Relaxed structures: I-42d AgAlTe2(101) on R-3m LiCoO2(0001)

2 cells of AgAlTe2(101) on 12 of LiCoO2(0001), with [11-1] along [1-540]; the film is strained by −1.1% and −4.2% in the plane and +3.0% along its normal. The learned potential PET-MAD placed the film on the substrate, for up to three pairs of terminations. DFT then relaxed up to 6 Å on each side of the interface, with the rest of the substrate held and the rest of the film rigid, and the same atoms of each slab alone.

The interface (16 Ag, 16 Al, 48 Co, 48 Li, 96 O and 32 Te atoms), relaxed in r2SCAN+rVV10:
256
Lattice="-7.0076 2.4275 0 -5.6061 -9.7101 0 0 0 56" pbc="T T F"
Li -11.256 -6.499 7.274
Li -5.649 -6.499 7.274
Li -7.051 -4.071 7.274
Li -8.453 -1.644 7.274
Li -2.846 -1.644 7.274
Li -4.248 0.784 7.274
O -12.602 -7.276 8.217
O -9.829 -7.294 8.155
O -6.996 -7.276 8.217
O -4.223 -7.294 8.155
O -5.624 -4.867 8.155
O -8.397 -4.849 8.217
O -9.799 -2.421 8.217
O -7.026 -2.439 8.155
O -4.192 -2.421 8.217
O -1.419 -2.439 8.155
O -5.594 0.006 8.217
O -2.821 -0.012 8.155
Co -8.401 -8.088 9.172
Co -5.614 -8.097 9.221
Co -9.802 -5.661 9.172
Co -7.015 -5.669 9.221
Co -4.196 -5.661 9.172
Co -8.417 -3.242 9.221
Co -5.598 -3.233 9.172
Co -2.811 -3.242 9.221
Co -6.999 -0.806 9.172
Co -4.212 -0.814 9.221
Co -1.393 -0.806 9.172
Co -5.614 1.613 9.221
O -7.023 -8.91 10.204
O -11.197 -6.466 10.22
O -8.425 -6.482 10.204
O -5.591 -6.466 10.22
O -9.826 -4.055 10.204
O -4.22 -4.055 10.204
O -6.993 -4.038 10.22
O -8.394 -1.611 10.22
O -5.621 -1.627 10.204
O -2.788 -1.611 10.22
O -7.023 0.8 10.204
O -4.19 0.817 10.22
Li -12.61 -7.281 11.518
Li -9.809 -7.285 11.51
Li -7.003 -7.281 11.518
Li -11.21 -4.857 11.51
Li -8.405 -4.854 11.518
Li -5.604 -4.857 11.51
Li -9.806 -2.426 11.518
Li -7.005 -2.43 11.51
Li -4.2 -2.426 11.518
Li -8.407 -0.002 11.51
Li -5.602 0.001 11.518
Li -2.801 -0.002 11.51
O -8.409 -8.092 12.822
O -5.606 -8.092 12.822
O -9.811 -5.664 12.822
O -7.008 -5.664 12.822
O -4.205 -5.664 12.822
O -8.409 -3.237 12.822
O -5.606 -3.237 12.822
O -2.803 -3.237 12.822
O -7.008 -0.809 12.822
O -4.205 -0.809 12.822
O -1.401 -0.809 12.822
O -5.606 1.618 12.822
Co -7.008 -8.901 13.843
Co -11.212 -6.473 13.843
Co -8.409 -6.473 13.843
Co -5.606 -6.473 13.843
Co -9.811 -4.046 13.843
Co -7.008 -4.046 13.843
Co -4.205 -4.046 13.843
Co -8.409 -1.618 13.843
Co -5.606 -1.618 13.843
Co -2.803 -1.618 13.843
Co -7.008 0.809 13.843
Co -4.205 0.809 13.843
O -9.811 -7.283 14.864
O -7.008 -7.283 14.864
O -4.205 -7.283 14.864
O -8.409 -4.855 14.864
O -5.606 -4.855 14.864
O -2.803 -4.855 14.864
O -7.008 -2.427 14.864
O -4.205 -2.427 14.864
O -1.402 -2.428 14.864
O -5.606 0 14.864
O -2.803 0 14.864
O 0 0 14.864
Li -8.409 -8.092 16.153
Li -5.606 -8.092 16.153
Li -9.811 -5.664 16.153
Li -7.008 -5.664 16.153
Li -4.205 -5.664 16.153
Li -8.409 -3.237 16.153
Li -5.606 -3.237 16.153
Li -2.803 -3.237 16.153
Li -7.008 -0.809 16.153
Li -4.205 -0.809 16.153
Li -1.401 -0.809 16.153
Li -5.606 1.618 16.153
O -7.008 -8.901 17.442
O -11.212 -6.473 17.442
O -8.409 -6.473 17.442
O -5.606 -6.473 17.442
O -9.811 -4.046 17.442
O -7.008 -4.046 17.442
O -4.205 -4.046 17.442
O -8.409 -1.618 17.442
O -5.606 -1.618 17.442
O -2.803 -1.618 17.442
O -7.008 0.809 17.442
O -4.205 0.809 17.442
Co -9.811 -7.283 18.463
Co -7.008 -7.283 18.463
Co -4.205 -7.283 18.463
Co -8.409 -4.855 18.463
Co -5.606 -4.855 18.463
Co -2.803 -4.855 18.463
Co -7.008 -2.427 18.463
Co -4.205 -2.427 18.463
Co -1.401 -2.427 18.463
Co -5.606 0 18.463
Co -2.803 0 18.463
Co 0 0 18.463
O -8.409 -8.092 19.484
O -5.606 -8.092 19.484
O -9.811 -5.664 19.484
O -7.008 -5.664 19.484
O -4.205 -5.664 19.484
O -8.409 -3.237 19.484
O -5.606 -3.237 19.484
O -2.803 -3.237 19.484
O -7.008 -0.809 19.484
O -4.205 -0.809 19.484
O -1.401 -0.809 19.484
O -5.606 1.618 19.484
Li -7.012 -8.905 20.778
Li -11.213 -6.474 20.787
Li -8.414 -6.481 20.779
Li -5.609 -6.475 20.791
Li -9.818 -4.051 20.783
Li -7.004 -4.049 20.796
Li -4.213 -4.049 20.787
Li -8.412 -1.618 20.792
Li -5.609 -1.618 20.783
Li -2.802 -1.616 20.789
Li -7.007 0.808 20.779
Li -4.199 0.809 20.787
O -9.824 -7.281 22.049
O -2.822 -0.013 22.042
O -12.6 -7.277 22.057
O -6.998 -7.267 22.068
O -4.219 -7.282 22.058
O -5.62 -4.854 22.081
O -8.4 -4.837 22.091
O -9.799 -2.427 22.097
O -7.013 -2.446 22.096
O -4.194 -2.44 22.095
O -8.425 -0.032 22.068
O -5.611 -0.011 22.079
Co -8.405 -8.089 23.06
Co -5.62 -8.104 23.096
Co -9.81 -5.669 23.073
Co -7.025 -5.672 23.116
Co -4.21 -5.67 23.079
Co -8.419 -3.246 23.127
Co -5.603 -3.233 23.105
Co -2.81 -3.243 23.12
Co -6.997 -0.806 23.094
Co -4.213 -0.815 23.106
Co -1.393 -0.807 23.053
Co -5.615 1.61 23.098
O -7.027 -8.917 24.054
O -11.2 -6.48 24.093
O -8.431 -6.497 24.058
O -5.594 -6.477 24.123
O -4.21 -4.089 24.135
O -9.854 -4.047 24.091
O -6.995 -4.027 24.146
O -5.613 -1.621 24.095
O -2.773 -1.6 24.081
O -7.019 0.808 24.064
O -4.183 0.827 24.11
O -8.404 -1.612 24.196
Li -4.286 -7.385 25.13
Li -9.804 -7.253 25.125
Li -5.697 -4.91 25.115
Li -6.925 -2.402 25.144
Li -1.345 -2.319 25.12
Li -2.785 0.015 25.063
Ag -2.867 -4.887 25.99
Te -9.1 -5.081 27.023
Te -3.515 -2.096 27.08
Ag -2.269 0.065 27.94
Ag -4.121 -6.167 28.203
Ag -5.137 -0.26 28.418
Te -7.439 -1.74 28.729
Te -6.548 -7.558 28.856
Al -8.777 -6.125 29.352
Al -2.517 -2.747 29.406
Te -10.598 -7.876 30.126
Te -4.426 -4.332 30.226
Al -5.814 -9.109 30.874
Al -6.592 -3.001 30.853
Te -2.046 -1.15 31.441
Te -8.364 -4.758 31.523
Ag -3.592 -5.83 32.316
Ag -4.293 0.239 32.316
Te -5.472 -7.701 33.056
Te -6.173 -1.632 33.056
Ag -7.675 -6.186 33.739
Ag -8.376 -0.117 33.739
Te -9.583 -7.969 34.613
Te -3.276 -4.328 34.613
Al -11.708 -6.586 35.19
Al -5.401 -2.944 35.19
Te -7.277 -4.567 35.939
Te -0.97 -0.926 35.939
Al -9.436 -3.302 36.656
Al -3.13 0.34 36.656
Te -11.257 -5.044 37.247
Te -4.95 -1.403 37.247
Ag -6.485 -6.093 38.091
Ag -7.186 -0.025 38.091
Te -8.364 -7.964 38.83
Te -9.065 -1.896 38.83
Ag -10.568 -6.449 39.514
Ag -4.261 -2.808 39.514
Te -6.169 -4.592 40.387
Te -6.87 1.477 40.387
Al -8.294 -3.208 40.964
Al -1.987 0.433 40.964
Te -10.169 -4.831 41.713
Te -3.862 -1.19 41.713
Al -5.321 -5.993 42.43
Al -6.022 0.076 42.43
Te -7.142 -7.735 43.021
Te -7.843 -1.666 43.021
Ag -9.407 -6.403 43.86
Ag -3.1 -2.762 43.86
Te -4.991 -4.615 44.622
Te -5.691 1.454 44.622
Ag -6.353 -8.966 45.363
Ag -7.054 -2.897 45.363
Te -9.069 -4.716 46.024
Te -2.762 -1.075 46.024
Al -4.295 -5.931 46.804
Al -4.996 0.138 46.804
Al -8.359 -6.69 47.48
Al -2.052 -3.048 47.48
Te -6.008 -7.647 47.774
Te -6.709 -1.578 47.774
Te -10.154 -7.932 48.749
Te -3.847 -4.291 48.749

The strained slab of I-42d AgAlTe2(101) alone (16 Ag, 16 Al and 32 Te atoms), relaxed in r2SCAN+rVV10:
64
Lattice="-7.0076 2.4275 0 -5.6061 -9.7101 0 0 0 35.84" pbc="T T F"
Te -9.609 -5.648 6.994
Te -3.302 -2.007 6.993
Ag -8.307 -3.53 7.766
Ag -2.001 0.111 7.766
Ag -4.108 -6.31 8.414
Ag -4.809 -0.241 8.414
Te -6.57 -7.559 9.029
Te -7.271 -1.49 9.029
Al -8.872 -6.288 9.394
Al -2.565 -2.646 9.394
Te -4.381 -4.318 10.272
Te -5.082 1.75 10.271
Al -5.888 -9.152 10.999
Al -6.588 -3.083 10.999
Te -8.424 -4.824 11.542
Te -2.117 -1.183 11.542
Ag -3.63 -5.854 12.417
Ag -4.33 0.215 12.417
Te -5.509 -7.725 13.157
Te -6.21 -1.656 13.157
Ag -7.713 -6.21 13.84
Ag -8.413 -0.141 13.84
Te -9.62 -7.994 14.714
Te -3.313 -4.353 14.714
Al -11.745 -6.61 15.291
Al -5.439 -2.969 15.291
Te -7.314 -4.592 16.04
Te -1.007 -0.951 16.04
Al -9.474 -3.326 16.757
Al -3.167 0.315 16.757
Te -11.294 -5.068 17.348
Te -4.987 -1.427 17.348
Ag -6.522 -6.118 18.192
Ag -7.223 -0.049 18.192
Te -8.402 -7.989 18.931
Te -9.103 -1.92 18.931
Ag -10.605 -6.474 19.615
Ag -4.298 -2.833 19.615
Te -6.206 -4.616 20.488
Te -6.907 1.452 20.488
Al -8.331 -3.233 21.065
Al -2.024 0.409 21.065
Te -10.206 -4.855 21.814
Te -3.9 -1.214 21.814
Al -5.359 -6.017 22.531
Al -6.059 0.051 22.531
Te -7.179 -7.76 23.122
Te -7.88 -1.691 23.122
Ag -9.444 -6.428 23.961
Ag -3.137 -2.786 23.961
Te -5.028 -4.639 24.723
Te -5.729 1.429 24.723
Ag -6.391 -8.991 25.464
Ag -7.091 -2.922 25.464
Te -9.106 -4.741 26.125
Te -2.799 -1.1 26.125
Al -4.332 -5.955 26.905
Al -5.033 0.114 26.905
Al -8.396 -6.714 27.581
Al -2.089 -3.073 27.581
Te -6.045 -7.671 27.875
Te -6.746 -1.602 27.875
Te -10.191 -7.957 28.85
Te -3.885 -4.315 28.85

The interface (16 Ag, 16 Al, 48 Co, 48 Li, 96 O and 32 Te atoms), relaxed in r2SCAN+rVV10:
256
Lattice="-7.0076 2.4275 0 -5.6061 -9.7101 0 0 0 56" pbc="T T F"
Li -11.256 -6.499 7.17
Li -5.649 -6.499 7.17
Li -7.051 -4.071 7.17
Li -8.453 -1.644 7.17
Li -2.846 -1.644 7.17
Li -4.248 0.784 7.17
O -12.602 -7.276 8.113
O -9.829 -7.294 8.052
O -6.996 -7.276 8.113
O -4.223 -7.294 8.052
O -5.624 -4.867 8.052
O -8.397 -4.849 8.113
O -9.799 -2.421 8.113
O -7.026 -2.439 8.052
O -4.192 -2.421 8.113
O -1.419 -2.439 8.052
O -5.594 0.006 8.113
O -2.821 -0.012 8.052
Co -8.401 -8.088 9.069
Co -5.614 -8.097 9.117
Co -9.802 -5.661 9.069
Co -7.015 -5.669 9.117
Co -4.196 -5.661 9.069
Co -8.417 -3.242 9.117
Co -5.598 -3.233 9.069
Co -2.811 -3.242 9.117
Co -6.999 -0.806 9.069
Co -4.212 -0.814 9.117
Co -1.393 -0.806 9.069
Co -5.614 1.613 9.117
O -7.023 -8.91 10.101
O -11.197 -6.466 10.116
O -8.425 -6.482 10.101
O -5.591 -6.466 10.116
O -9.826 -4.055 10.101
O -4.22 -4.055 10.101
O -6.993 -4.038 10.116
O -8.394 -1.611 10.116
O -5.621 -1.627 10.101
O -2.788 -1.611 10.116
O -7.023 0.8 10.101
O -4.19 0.817 10.116
Li -12.61 -7.281 11.414
Li -9.809 -7.285 11.406
Li -7.003 -7.281 11.414
Li -11.21 -4.857 11.406
Li -8.405 -4.854 11.414
Li -5.604 -4.857 11.406
Li -9.806 -2.426 11.414
Li -7.005 -2.43 11.406
Li -4.2 -2.426 11.414
Li -8.407 -0.002 11.406
Li -5.602 0.001 11.414
Li -2.801 -0.002 11.406
O -8.409 -8.092 12.719
O -5.606 -8.092 12.719
O -9.811 -5.664 12.719
O -7.008 -5.664 12.719
O -4.205 -5.664 12.719
O -8.409 -3.237 12.719
O -5.606 -3.237 12.719
O -2.803 -3.237 12.719
O -7.008 -0.809 12.719
O -4.205 -0.809 12.719
O -1.401 -0.809 12.719
O -5.606 1.618 12.719
Co -7.008 -8.901 13.74
Co -11.212 -6.473 13.74
Co -8.409 -6.473 13.74
Co -5.606 -6.473 13.74
Co -9.811 -4.046 13.74
Co -7.008 -4.046 13.74
Co -4.205 -4.046 13.74
Co -8.409 -1.618 13.74
Co -5.606 -1.618 13.74
Co -2.803 -1.618 13.74
Co -7.008 0.809 13.74
Co -4.205 0.809 13.74
O -9.811 -7.283 14.761
O -7.008 -7.283 14.761
O -4.205 -7.283 14.761
O -8.409 -4.855 14.761
O -5.606 -4.855 14.761
O -2.803 -4.855 14.761
O -7.008 -2.427 14.761
O -4.205 -2.427 14.761
O -1.402 -2.428 14.761
O -5.606 0 14.761
O -2.803 0 14.761
O 0 0 14.761
Li -8.409 -8.092 16.05
Li -5.606 -8.092 16.05
Li -9.811 -5.664 16.05
Li -7.008 -5.664 16.05
Li -4.205 -5.664 16.05
Li -8.409 -3.237 16.05
Li -5.606 -3.237 16.05
Li -2.803 -3.237 16.05
Li -7.008 -0.809 16.05
Li -4.205 -0.809 16.05
Li -1.401 -0.809 16.05
Li -5.606 1.618 16.05
O -7.008 -8.901 17.339
O -11.212 -6.473 17.339
O -8.409 -6.473 17.339
O -5.606 -6.473 17.339
O -9.811 -4.046 17.339
O -7.008 -4.046 17.339
O -4.205 -4.046 17.339
O -8.409 -1.618 17.339
O -5.606 -1.618 17.339
O -2.803 -1.618 17.339
O -7.008 0.809 17.339
O -4.205 0.809 17.339
Co -9.811 -7.283 18.36
Co -7.008 -7.283 18.36
Co -4.205 -7.283 18.36
Co -8.409 -4.855 18.36
Co -5.606 -4.855 18.36
Co -2.803 -4.855 18.36
Co -7.008 -2.427 18.36
Co -4.205 -2.427 18.36
Co -1.401 -2.427 18.36
Co -5.606 0 18.36
Co -2.803 0 18.36
Co 0 0 18.36
O -8.409 -8.092 19.381
O -5.606 -8.092 19.381
O -9.811 -5.664 19.381
O -7.008 -5.664 19.381
O -4.205 -5.664 19.381
O -8.409 -3.237 19.381
O -5.606 -3.237 19.381
O -2.803 -3.237 19.381
O -7.008 -0.809 19.381
O -4.205 -0.809 19.381
O -1.401 -0.809 19.381
O -5.606 1.618 19.381
Li -7.011 -8.9 20.681
Li -11.211 -6.471 20.688
Li -8.41 -6.475 20.679
Li -5.605 -6.47 20.689
Li -9.813 -4.044 20.678
Li -7.006 -4.043 20.689
Li -4.207 -4.046 20.681
Li -8.408 -1.616 20.69
Li -5.609 -1.618 20.682
Li -2.802 -1.615 20.691
Li -7.011 0.809 20.68
Li -4.202 0.81 20.69
O -12.604 -7.273 21.976
O -9.819 -7.291 21.958
O -6.998 -7.272 21.981
O -4.219 -7.283 21.957
O -5.617 -4.858 21.965
O -8.391 -4.843 21.975
O -9.799 -2.415 21.98
O -7.019 -2.431 21.964
O -4.193 -2.416 21.987
O -1.414 -2.432 21.965
O -5.592 0.004 21.985
O -2.819 -0.006 21.97
Co -8.401 -8.085 22.978
Co -5.615 -8.093 23.011
Co -9.801 -5.655 22.962
Co -7.014 -5.666 23.014
Co -4.197 -5.658 22.976
Co -8.418 -3.239 23.011
Co -5.601 -3.231 22.978
Co -2.812 -3.239 23.016
Co -7.003 -0.802 22.978
Co -4.214 -0.811 23.023
Co -1.394 -0.802 22.977
Co -5.614 1.616 23.009
O -7.026 -8.91 23.977
O -11.187 -6.456 23.979
O -8.426 -6.477 23.965
O -5.577 -6.457 24.023
O -9.828 -4.055 23.964
O -4.224 -4.055 23.969
O -6.987 -4.032 24.015
O -8.389 -1.603 24.021
O -5.633 -1.63 23.97
O -2.776 -1.603 24.023
O -7.024 0.804 23.968
O -4.181 0.831 24.029
Li -9.789 -7.237 24.987
Li -11.168 -4.851 25.015
Li -5.607 -4.836 25.029
Li -7.028 -2.438 25.015
Li -8.383 0.014 25.005
Li -2.795 0.001 25.015
Te -4.726 -2.591 26.934
Te -11.421 -6.606 27.272
Te -7.189 -6.09 27.769
Te -7.803 -0.115 27.896
Al -3.069 -3.511 28.642
Al -9.393 -7.048 28.778
Al -5.303 -7.365 29.028
Al -5.803 -1.392 28.969
Te -10.323 -3.394 29.776
Te -3.951 0.27 29.805
Ag -8.124 -5.058 30.172
Ag -1.82 -1.435 30.187
Te -5.784 -8.909 31.118
Te -6.463 -2.853 31.084
Ag -10.523 -7.865 31.844
Ag -4.205 -4.233 31.85
Te -8.488 -6.189 32.711
Te -2.181 -2.548 32.711
Al -6.362 -7.573 33.289
Al -7.063 -1.504 33.289
Te -4.487 -5.95 34.037
Te -5.188 0.119 34.037
Al -9.335 -4.788 34.755
Al -3.028 -1.147 34.755
Te -6.814 -9.115 35.345
Te -7.514 -3.046 35.345
Ag -5.278 -4.424 36.189
Ag -5.979 1.645 36.189
Te -9.706 -6.194 36.929
Te -3.399 -2.553 36.929
Ag -7.503 -7.709 37.612
Ag -8.203 -1.641 37.612
Te -5.595 -5.925 38.486
Te -6.296 0.143 38.486
Al -10.477 -4.882 39.063
Al -4.17 -1.24 39.063
Te -8.602 -3.259 39.812
Te -2.295 0.382 39.812
Al -6.442 -4.525 40.529
Al -7.143 1.544 40.529
Te -10.928 -6.424 41.12
Te -4.622 -2.782 41.12
Ag -8.693 -7.802 41.964
Ag -9.393 -1.733 41.964
Te -6.813 -5.931 42.703
Te -7.514 0.138 42.703
Ag -4.61 -7.446 43.387
Ag -5.311 -1.377 43.387
Te -9.698 -3.238 44.297
Te -3.391 0.403 44.297
Al -7.561 -4.61 44.83
Al -1.254 -0.969 44.83
Te -11.921 -6.667 45.562
Te -5.614 -3.026 45.562
Al -9.803 -7.984 46.435
Al -3.497 -4.342 46.435
Te -7.826 -6.277 46.83
Te -8.527 -0.208 46.83
Ag -5.17 -7.112 47.394
Ag -5.871 -1.043 47.394
Ag -9.316 -4.472 48.026
Ag -3.009 -0.831 48.026
Te -4.046 -5.124 48.847
Te -4.747 0.944 48.847

The strained slab of I-42d AgAlTe2(101) alone (16 Ag, 16 Al and 32 Te atoms), relaxed in r2SCAN+rVV10:
64
Lattice="-7.0076 2.4275 0 -5.6061 -9.7101 0 0 0 35.84" pbc="T T F"
Te -11.402 -6.504 6.999
Te -5.096 -2.863 6.997
Te -7.256 -6.112 7.915
Te -7.957 -0.043 7.915
Al -9.426 -7.397 8.285
Al -3.12 -3.756 8.283
Al -5.269 -7.47 8.938
Al -5.97 -1.402 8.938
Te -10.353 -3.421 9.734
Te -4.046 0.219 9.734
Ag -8.065 -4.935 10.248
Ag -1.756 -1.293 10.249
Te -5.697 -8.902 11.106
Te -6.399 -2.833 11.106
Ag -10.468 -7.907 11.835
Ag -4.162 -4.265 11.836
Te -8.473 -6.198 12.694
Te -2.166 -2.556 12.694
Al -6.348 -7.581 13.271
Al -7.049 -1.512 13.271
Te -4.473 -5.958 14.02
Te -5.174 0.11 14.02
Al -9.321 -4.797 14.737
Al -3.014 -1.155 14.737
Te -6.799 -9.123 15.328
Te -7.5 -3.054 15.328
Ag -5.264 -4.432 16.172
Ag -5.965 1.636 16.172
Te -9.692 -6.203 16.911
Te -3.385 -2.561 16.911
Ag -7.488 -7.718 17.595
Ag -8.189 -1.649 17.595
Te -5.581 -5.934 18.468
Te -6.281 0.135 18.468
Al -10.463 -4.89 19.045
Al -4.156 -1.249 19.045
Te -8.588 -3.267 19.794
Te -2.281 0.374 19.794
Al -6.428 -4.533 20.511
Al -7.129 1.536 20.511
Te -10.914 -6.432 21.102
Te -4.607 -2.791 21.102
Ag -8.678 -7.81 21.946
Ag -9.379 -1.741 21.946
Te -6.799 -5.939 22.686
Te -7.5 0.13 22.686
Ag -4.596 -7.454 23.369
Ag -5.296 -1.385 23.369
Te -9.684 -3.247 24.28
Te -3.377 0.395 24.28
Al -7.547 -4.619 24.813
Al -1.24 -0.977 24.813
Te -11.907 -6.676 25.544
Te -5.6 -3.034 25.544
Al -9.789 -7.992 26.418
Al -3.482 -4.351 26.418
Te -7.811 -6.285 26.813
Te -8.512 -0.217 26.813
Ag -5.156 -7.12 27.376
Ag -5.857 -1.052 27.376
Ag -9.301 -4.48 28.008
Ag -2.994 -0.839 28.008
Te -4.031 -5.133 28.83
Te -4.732 0.936 28.83
